Relaxed crystal structures

ZrTaSi (Pnma), relaxed in r2SCAN:
{"group": "Pnma", "cell": {"a": 6.993, "b": 3.636, "c": 8.459}, "sites": [["Zr", "4c", 0.0419, 0.25, 0.1676], ["Ta", "4c", 0.1323, 0.25, 0.56], ["Si", "4c", 0.2558, 0.25, 0.8598]]}

ZrTaSi (I4/mmm), relaxed in r2SCAN:
{"group": "I4/mmm", "cell": {"a": 3.842, "c": 14.746}, "sites": [["Ta", "4c", 0, 0.5, 0], ["Zr", "4e", 0, 0, 0.3225], ["Si", "4e", 0, 0, 0.1322]]}

Ta2Cr3Si (Cmcm), no spin, relaxed in r2SCAN:
{"group": "Cmcm", "cell": {"a": 4.808, "b": 8.578, "c": 7.915}, "sites": [["Ta", "8f", 0, 0.3336, 0.0606], ["Cr", "4a", 0, 0, 0], ["Cr", "8g", 0.2515, 0.0801, 0.25], ["Si", "4c", 0, 0.8257, 0.25]]}
